Relaxed structures: Fm-3m Al(111) on R-3m RbTbS2(10-14)

16 cells of Al(111) on 3 of RbTbS2(10-14), with [2-1-1] along [3-2-1-1]; the film is strained by +0.9% and −1.5% in the plane and +0.4% along its normal. The learned potential PET-MAD placed the film on the substrate, for up to three pairs of terminations. DFT then relaxed up to 6 Å on each side of the interface, with the rest of the substrate held and the rest of the film rigid, and the same atoms of each slab alone.

The interface (Al96Rb21S42Tb21), relaxed in r2SCAN+rVV10:
180
Lattice="4.062 8.9391 0 -8.1239 8.9391 0 0 0 46.08" pbc="T T F"
Rb -4.057 6.745 6.619
Rb 0.005 6.745 6.619
Rb -4.057 15.684 6.619
S -6.091 9.431 6.659
S -2.029 9.431 6.659
S 2.033 9.431 6.659
Tb -0.001 2.213 7.092
S -2.03 4.123 7.083
Tb -4.063 11.152 7.092
Tb -0.001 11.152 7.092
S -6.092 13.062 7.083
S -2.03 13.062 7.083
S 0 2.313 9.729
S -4.062 11.252 9.729
S 0 11.252 9.729
Tb -2.032 4.22 9.839
Rb -6.091 8.614 9.833
Rb -2.029 8.614 9.833
Rb 2.033 8.614 9.833
Tb -6.094 13.159 9.839
Tb -2.032 13.159 9.839
S -4.062 6.056 10.055
S 0 6.056 10.055
S -4.062 14.996 10.055
S -2.031 4.152 12.619
S -6.093 13.091 12.619
S -2.031 13.091 12.619
Rb 0 1.556 12.842
Tb -4.062 6.026 12.842
Tb 0 6.026 12.842
Rb -4.062 10.495 12.842
Rb 0 10.495 12.842
Tb -4.062 14.965 12.842
S -6.093 7.899 13.064
S -2.031 7.899 13.064
S 2.031 7.899 13.064
S -4.062 5.998 15.614
S 0 5.998 15.614
S -4.062 14.937 15.614
Rb -2.031 3.402 15.836
Tb -6.093 7.872 15.836
Tb -2.031 7.871 15.836
Tb 2.031 7.871 15.836
Rb -6.093 12.341 15.836
Rb -2.031 12.341 15.836
S 0 0.806 16.059
S -4.062 9.745 16.059
S 0 9.745 16.059
S -6.093 7.844 18.608
S -2.031 7.844 18.608
S 2.031 7.844 18.608
Tb 0 0.778 18.831
Rb -4.062 5.248 18.831
Rb 0 5.248 18.831
Tb -4.062 9.717 18.831
Tb 0 9.717 18.831
Rb -4.062 14.187 18.831
S -2.031 2.652 19.053
S -6.093 11.591 19.053
S -2.031 11.591 19.053
S 0.004 0.729 21.581
S -4.06 9.652 21.591
S 0.019 9.665 21.591
Tb -2.015 2.608 21.814
Rb -2.015 7.078 21.825
Rb 2.047 7.077 21.815
Tb -6.089 11.534 21.798
Tb -2.019 11.517 21.802
Rb -6.097 7.066 21.85
S -4.048 13.402 22.024
S -4.057 4.481 22.079
S 0.019 4.492 22.084
S -1.988 2.539 24.548
S -2.013 11.424 24.534
S -6.08 11.462 24.525
Rb -8.059 8.945 24.747
Tb -4.05 13.248 24.735
Tb 0.046 4.349 24.828
Rb -4.071 8.871 24.8
Rb 0.047 8.909 24.809
Tb 0.01 13.248 24.802
S -2.002 6.232 24.998
S 2.149 6.292 24.992
S -2.061 15.091 25.071
Al 2.761 6.618 27.316
Al -1.919 6.163 27.358
Al -2.564 14.646 27.436
Al -1.652 3.319 27.919
Al -2.381 11.774 27.874
Al 0.885 2.214 27.961
Al 0.565 4.997 28.046
Al 2.632 9.428 28.029
Al 0.122 10.613 28.038
Al -4.896 12.901 27.971
Al -0.097 13.43 28.044
Al -4.393 7.285 28.097
Al 0.35 7.765 28.115
Al -6.974 8.361 28.063
Al -2.143 8.945 28.054
Al -4.702 10.088 28.063
Al -3.313 13.08 30.237
Al 0.216 0.744 30.324
Al -0.035 3.54 30.293
Al -2.542 4.694 30.286
Al 2.286 5.256 30.27
Al -5.111 5.785 30.316
Al -0.294 6.321 30.348
Al -2.796 7.445 30.338
Al 2.024 7.991 30.328
Al -0.538 9.136 30.348
Al -3.077 10.279 30.334
Al 1.75 10.821 30.332
Al -5.621 11.395 30.318
Al -0.791 11.945 30.299
Al -3.584 15.807 30.265
Al -5.357 8.582 30.356
Al -0.699 2.072 32.642
Al 1.586 3.748 32.642
Al -0.953 4.865 32.642
Al -3.492 5.982 32.642
Al 1.332 6.541 32.642
Al -6.031 7.1 32.642
Al -1.207 7.659 32.642
Al 3.617 8.217 32.642
Al -3.746 8.776 32.642
Al 1.078 9.335 32.642
Al -6.285 9.893 32.642
Al -1.461 10.452 32.642
Al -4 11.569 32.642
Al 0.824 12.128 32.642
Al -1.715 13.245 32.642
Al -4.253 14.363 32.642
Al 0.909 2.258 34.948
Al -1.63 3.375 34.948
Al 0.655 5.051 34.948
Al -1.884 6.169 34.948
Al 2.94 6.727 34.948
Al -4.423 7.286 34.948
Al 0.401 7.845 34.948
Al -6.961 8.403 34.948
Al -2.138 8.962 34.948
Al 2.686 9.521 34.948
Al -4.677 10.08 34.948
Al 0.147 10.638 34.948
Al -2.392 11.756 34.948
Al -4.93 12.873 34.948
Al -0.107 13.432 34.948
Al -2.646 14.549 34.948
Al 0.236 0.779 37.249
Al -0.018 3.573 37.249
Al -2.557 4.69 37.249
Al 2.267 5.249 37.249
Al -5.096 5.808 37.249
Al -0.272 6.366 37.249
Al -2.811 7.484 37.249
Al 2.013 8.042 37.249
Al -5.35 8.601 37.249
Al -0.526 9.16 37.249
Al -3.065 10.277 37.249
Al 1.759 10.836 37.249
Al -5.604 11.395 37.249
Al -0.78 11.953 37.249
Al -3.319 13.071 37.249
Al -3.572 15.864 37.249
Al -0.693 2.088 39.572
Al 1.592 3.764 39.572
Al -0.947 4.882 39.572
Al -3.486 5.999 39.572
Al 1.338 6.558 39.572
Al -6.024 7.117 39.572
Al -1.201 7.675 39.572
Al 3.623 8.234 39.572
Al -3.74 8.793 39.572
Al 1.084 9.351 39.572
Al -6.278 9.91 39.572
Al -1.455 10.469 39.572
Al -3.993 11.586 39.572
Al 0.83 12.145 39.572
Al -1.709 13.262 39.572
Al -4.247 14.38 39.572

The strained slab of Fm-3m Al(111) alone (Al96), relaxed in r2SCAN+rVV10:
96
Lattice="4.062 8.9391 0 -8.1239 8.9391 0 0 0 25.6" pbc="T T F"
Al 0.913 2.215 7.024
Al -1.625 3.332 7.024
Al 0.659 5.009 7.024
Al -1.879 6.126 7.023
Al 2.944 6.684 7.023
Al -4.418 7.243 7.024
Al 0.406 7.802 7.024
Al -6.957 8.361 7.024
Al -2.133 8.919 7.024
Al 2.69 9.478 7.024
Al -4.672 10.037 7.024
Al 0.151 10.596 7.024
Al -2.387 11.713 7.023
Al -4.925 12.831 7.024
Al -0.103 13.389 7.024
Al -2.641 14.507 7.023
Al 0.243 0.736 9.346
Al -0.011 3.529 9.346
Al -2.55 4.646 9.345
Al 2.274 5.205 9.345
Al -5.089 5.764 9.346
Al -0.265 6.322 9.346
Al -2.803 7.439 9.346
Al 2.02 7.998 9.346
Al -5.343 8.557 9.346
Al -0.519 9.116 9.346
Al -3.058 10.234 9.346
Al 1.766 10.792 9.346
Al -5.596 11.351 9.345
Al -0.773 11.909 9.346
Al -3.311 13.027 9.345
Al -3.565 15.82 9.345
Al -0.692 2.057 11.646
Al 1.593 3.733 11.646
Al -0.946 4.85 11.646
Al -3.484 5.968 11.646
Al 1.339 6.526 11.646
Al -6.023 7.085 11.646
Al -1.2 7.644 11.646
Al 3.624 8.203 11.646
Al -3.738 8.761 11.646
Al 1.085 9.32 11.646
Al -6.277 9.879 11.646
Al -1.453 10.437 11.646
Al -3.992 11.555 11.646
Al 0.832 12.113 11.646
Al -1.707 13.231 11.646
Al -4.246 14.348 11.646
Al 0.916 2.243 13.953
Al -1.623 3.361 13.953
Al 0.662 5.037 13.953
Al -1.876 6.154 13.953
Al 2.947 6.713 13.953
Al -4.415 7.271 13.953
Al 0.408 7.83 13.953
Al -6.954 8.389 13.953
Al -2.13 8.947 13.953
Al 2.693 9.506 13.953
Al -4.669 10.065 13.953
Al 0.155 10.624 13.953
Al -2.384 11.741 13.953
Al -4.923 12.858 13.953
Al -0.099 13.417 13.953
Al -2.638 14.534 13.953
Al 0.243 0.765 16.254
Al -0.011 3.558 16.254
Al -2.549 4.676 16.254
Al 2.274 5.234 16.254
Al -5.088 5.793 16.254
Al -0.265 6.352 16.254
Al -2.803 7.469 16.254
Al 2.02 8.028 16.254
Al -5.342 8.586 16.254
Al -0.518 9.145 16.254
Al -3.057 10.262 16.254
Al 1.766 10.821 16.254
Al -5.596 11.38 16.254
Al -0.772 11.939 16.254
Al -3.311 13.056 16.254
Al -3.565 15.849 16.254
Al -0.685 2.074 18.577
Al 1.599 3.75 18.577
Al -0.939 4.867 18.577
Al -3.478 5.985 18.577
Al 1.346 6.543 18.577
Al -6.017 7.102 18.577
Al -1.193 7.661 18.577
Al 3.63 8.219 18.577
Al -3.732 8.778 18.577
Al 1.092 9.337 18.577
Al -6.271 9.896 18.577
Al -1.447 10.454 18.577
Al -3.986 11.572 18.577
Al 0.838 12.13 18.577
Al -1.701 13.248 18.577
Al -4.24 14.365 18.577
